Relaxed point defects in Zr2TeO6 (P21/c)

Each is one defect in a periodic cell, named by the atoms that it adds and removes. Nearby atoms may have rearranged, and its site needn't be the most stable one. Unless it was free, the lattice is the bulk crystal's, which may come from another functional.

One O vacancy (O191Te32Zr64), relaxed in r2SCAN:
287
Lattice="10.838 0 -0.0005 -16.257 -10.1961 0.0008 -2.1049 0 -33.2448" pbc="T T T"
O -14.917 -9.19 -32.035
O -9.498 -9.19 -32.036
O -12.261 -8.159 -32.049
O -6.842 -8.16 -32.05
O -4.079 -4.092 -32.035
O 1.341 -4.092 -32.036
O -6.842 -3.062 -32.049
O -1.423 -3.062 -32.05
Te -14.015 -7.573 -31.533
Te -8.596 -7.574 -31.533
Te -3.177 -2.476 -31.533
Te 2.242 -2.476 -31.533
Te -16.751 -9.908 -31.333
Te -11.332 -9.908 -31.334
Te -5.913 -4.81 -31.333
Te -0.493 -4.81 -31.334
O -10.244 -6.193 -30.194
O -4.825 -6.193 -30.194
O -7.433 -5.697 -30.166
O -2.014 -5.697 -30.166
O 0.594 -1.095 -30.195
O 6.013 -1.095 -30.195
O -2.014 -0.599 -30.167
O 3.405 -0.599 -30.166
O -10.917 -8.866 -29.781
O -5.498 -8.866 -29.781
O -13.656 -8.199 -29.762
O -8.237 -8.199 -29.762
O -5.498 -3.768 -29.781
O -0.079 -3.768 -29.782
O -2.818 -3.101 -29.763
O 2.601 -3.101 -29.763
Zr -14.515 -10.031 -28.875
Zr -9.096 -10.031 -28.875
Zr -11.823 -7.093 -28.872
Zr -6.404 -7.093 -28.872
Zr -9.096 -4.933 -28.875
Zr -3.677 -4.933 -28.875
Zr -0.984 -1.994 -28.873
Zr 4.434 -1.995 -28.873
O -7.996 -6.19 -27.713
O -2.577 -6.19 -27.713
O -10.696 -5.858 -27.705
O -5.276 -5.859 -27.704
O -2.578 -1.092 -27.714
O 2.842 -1.092 -27.713
O 0.142 -0.76 -27.706
O 5.561 -0.76 -27.706
O -14.841 -8.766 -27.273
O -9.422 -8.766 -27.274
O -12.137 -8.377 -27.272
O -6.718 -8.376 -27.271
O -4.003 -3.668 -27.273
O 1.416 -3.668 -27.274
O -6.718 -3.278 -27.271
O -1.299 -3.278 -27.272
Zr -16.445 -9.653 -26.123
Zr -11.027 -9.653 -26.124
Zr -8.319 -7.487 -26.119
Zr -2.901 -7.487 -26.119
Zr -5.608 -4.556 -26.124
Zr -0.189 -4.555 -26.125
Zr -2.901 -2.389 -26.119
Zr 2.519 -2.389 -26.12
O -9.525 -6.025 -25.14
O -6.818 -6.013 -25.137
O -4.107 -6.026 -25.137
O -1.399 -6.013 -25.14
O -1.399 -0.915 -25.141
O 1.314 -0.928 -25.141
O 4.021 -0.915 -25.137
O 6.731 -0.928 -25.141
O -12.54 -8.574 -24.743
O -9.829 -8.562 -24.746
O -7.119 -8.573 -24.741
O -4.409 -8.563 -24.743
O -4.41 -3.465 -24.743
O -1.702 -3.475 -24.742
O 1.01 -3.465 -24.744
O 3.718 -3.475 -24.741
Zr -13.744 -10.036 -23.765
Zr -8.326 -10.035 -23.767
Zr -11.036 -7.101 -23.762
Zr -5.616 -7.103 -23.759
Zr -8.327 -4.935 -23.765
Zr -2.909 -4.937 -23.765
Zr -0.2 -2.006 -23.763
Zr 5.219 -2.006 -23.759
O -7.221 -6.211 -22.608
O -1.804 -6.213 -22.611
O -9.926 -5.825 -22.61
O -4.509 -5.826 -22.606
O -1.804 -1.118 -22.613
O 3.614 -1.118 -22.607
O 0.909 -0.726 -22.614
O 6.329 -0.726 -22.613
O -14.069 -8.737 -22.169
O -8.651 -8.73 -22.176
O -11.373 -8.403 -22.182
O -5.949 -8.401 -22.17
O -3.232 -3.639 -22.17
O 2.193 -3.639 -22.166
O -5.948 -3.305 -22.17
O -0.529 -3.308 -22.178
Zr -15.66 -9.644 -21.013
Zr -10.245 -9.632 -21.02
Zr -12.972 -7.476 -21.012
Zr -7.551 -7.473 -21.014
Zr -4.821 -4.538 -21.006
Zr 0.6 -4.54 -21.009
Zr -2.126 -2.384 -21.013
Zr 3.292 -2.382 -21.003
O -11.142 -6.318 -20.11
O -5.736 -6.319 -20.096
O -8.406 -5.647 -20.112
O -2.99 -5.644 -20.122
O -0.305 -1.223 -20.114
O 5.122 -1.203 -20.099
O 2.434 -0.545 -20.127
O 7.856 -0.542 -20.137
O -6.415 -8.754 -19.682
O -11.825 -8.733 -19.692
O -9.202 -8.255 -19.715
O -3.802 -8.241 -19.714
O -6.387 -3.627 -19.672
O -0.986 -3.645 -19.687
O -3.785 -3.144 -19.714
O 1.626 -3.142 -19.716
Te -5.312 -7.35 -18.541
Te -10.743 -7.349 -18.548
Te 0.105 -2.25 -18.549
Te 5.531 -2.237 -18.543
Te -13.464 -10.117 -18.353
Te -8.03 -10.07 -18.394
Te -2.63 -5.007 -18.357
Te -8.057 -5.022 -18.336
O -1.725 -6.626 -17.855
O -1.709 -1.488 -17.858
O 3.69 -1.542 -17.86
O -7.153 -6.635 -17.829
O -9.819 -5.601 -17.839
O -4.384 -5.61 -17.84
O 1.037 -0.51 -17.849
O 6.478 -0.462 -17.831
O -13.956 -9.658 -15.475
O -5.852 -8.768 -15.477
O 2.304 -4.602 -15.468
O -11.101 -8.494 -15.441
O -3.094 -4.608 -15.441
O -5.748 -3.575 -15.445
O -0.339 -3.539 -15.43
Te -10.053 -10.056 -14.988
Te -4.85 -5.185 -14.936
Te 0.557 -5.158 -14.937
Te 0.571 -0.109 -14.94
Te -7.664 -7.973 -14.695
Te -12.996 -7.937 -14.725
Te -2.183 -2.847 -14.7
Te 3.274 -2.835 -14.711
O -9.11 -7.064 -13.562
O -3.697 -7.077 -13.559
O -6.537 -6.635 -13.633
O -1.101 -6.571 -13.56
O -1.085 -1.477 -13.582
O 4.313 -1.527 -13.558
O -3.672 -1.984 -13.525
O 1.729 -1.976 -13.547
O -15.339 -9.663 -13.171
O -12.585 -9.014 -13.199
O -7.206 -9.047 -13.18
O -4.506 -4.576 -13.157
O 0.926 -4.56 -13.156
O -1.752 -3.909 -13.169
O 3.665 -3.942 -13.19
O -9.913 -9.642 -13.084
Zr -10.791 -7.84 -12.251
Zr -5.354 -7.846 -12.269
Zr -8.091 -5.664 -12.257
Zr -2.67 -5.679 -12.26
Zr 0.067 -2.736 -12.262
Zr 5.481 -2.728 -12.266
Zr 2.764 -0.584 -12.266
Zr 8.159 -0.588 -12.228
O -6.959 -6.916 -11.117
O -1.554 -6.914 -11.081
O -9.683 -6.569 -11.108
O -4.27 -6.58 -11.108
O -1.53 -1.816 -11.082
O 3.884 -1.805 -11.077
O 1.165 -1.478 -11.102
O 6.575 -1.484 -11.078
O -13.817 -9.486 -10.664
O -5.684 -9.103 -10.67
O -2.981 -4.393 -10.657
O 2.437 -4.388 -10.659
O -5.689 -4.005 -10.663
O -0.263 -4.002 -10.659
O -8.395 -9.496 -10.63
O -11.104 -9.095 -10.643
Zr -12.714 -8.215 -9.503
Zr -7.287 -8.206 -9.51
Zr -4.584 -5.276 -9.509
Zr 0.835 -5.279 -9.504
Zr -1.87 -3.116 -9.507
Zr 3.552 -3.112 -9.509
Zr 0.841 -0.183 -9.511
Zr 6.253 -0.179 -9.488
O -8.499 -6.751 -8.529
O -3.085 -6.753 -8.521
O -11.209 -6.74 -8.523
O -5.79 -6.739 -8.532
O -3.078 -1.655 -8.517
O 2.339 -1.655 -8.521
O -0.366 -1.64 -8.524
O 5.05 -1.643 -8.515
O -14.222 -9.291 -8.129
O -11.511 -9.301 -8.118
O -8.802 -9.288 -8.112
O -6.09 -9.298 -8.135
O -6.088 -4.203 -8.128
O -3.383 -4.192 -8.128
O -0.671 -4.203 -8.127
O 2.036 -4.192 -8.128
Zr -4.59 -7.826 -7.154
Zr 0.831 -2.728 -7.151
Zr -10.009 -7.826 -7.147
Zr -7.301 -5.659 -7.147
Zr -1.883 -5.662 -7.145
Zr -4.585 -2.731 -7.146
Zr 3.538 -0.566 -7.141
Zr 8.959 -0.561 -7.146
O -6.191 -6.938 -6
O -0.772 -6.936 -5.993
O -8.905 -6.547 -5.995
O -3.487 -6.55 -5.993
O -0.769 -1.838 -5.994
O 4.651 -1.838 -5.99
O 1.935 -1.453 -5.99
O 7.355 -1.452 -5.99
O -13.05 -9.457 -5.559
O -7.629 -9.458 -5.558
O -4.91 -9.123 -5.556
O -2.212 -4.359 -5.562
O 3.208 -4.359 -5.562
O -4.911 -4.027 -5.551
O 0.508 -4.025 -5.553
O -10.329 -9.121 -5.548
Zr -11.923 -8.221 -4.395
Zr -6.503 -8.221 -4.398
Zr -3.811 -5.284 -4.393
Zr 1.607 -5.283 -4.395
Zr -1.085 -3.123 -4.398
Zr 4.334 -3.124 -4.395
Zr 1.607 -0.185 -4.394
Zr 7.027 -0.186 -4.393
O -10.09 -7.114 -3.502
O -4.671 -7.114 -3.503
O -7.408 -6.449 -3.484
O -1.99 -6.449 -3.483
O 0.747 -2.015 -3.502
O 6.167 -2.016 -3.502
O -1.99 -1.351 -3.482
O 3.428 -1.352 -3.481
O -10.895 -9.616 -3.097
O -5.476 -9.616 -3.102
O -13.503 -9.122 -3.07
O -8.083 -9.121 -3.071
O -5.475 -4.519 -3.099
O -0.057 -4.518 -3.101
O -2.664 -4.024 -3.072
O 2.755 -4.025 -3.073
Te -6.995 -5.405 -1.934
Te -1.575 -5.404 -1.934
Te 3.843 -0.306 -1.933
Te 9.262 -0.306 -1.934
Te -9.73 -7.74 -1.733
Te -4.31 -7.74 -1.734
Te -4.31 -2.641 -1.732
Te 1.108 -2.641 -1.733
O -6.063 -7.153 -1.212
O -0.644 -7.152 -1.212
O -8.827 -6.125 -1.227
O -3.409 -6.125 -1.228
O -0.645 -2.056 -1.21
O 4.775 -2.055 -1.21
O 2.009 -1.026 -1.226
O 7.43 -1.026 -1.227
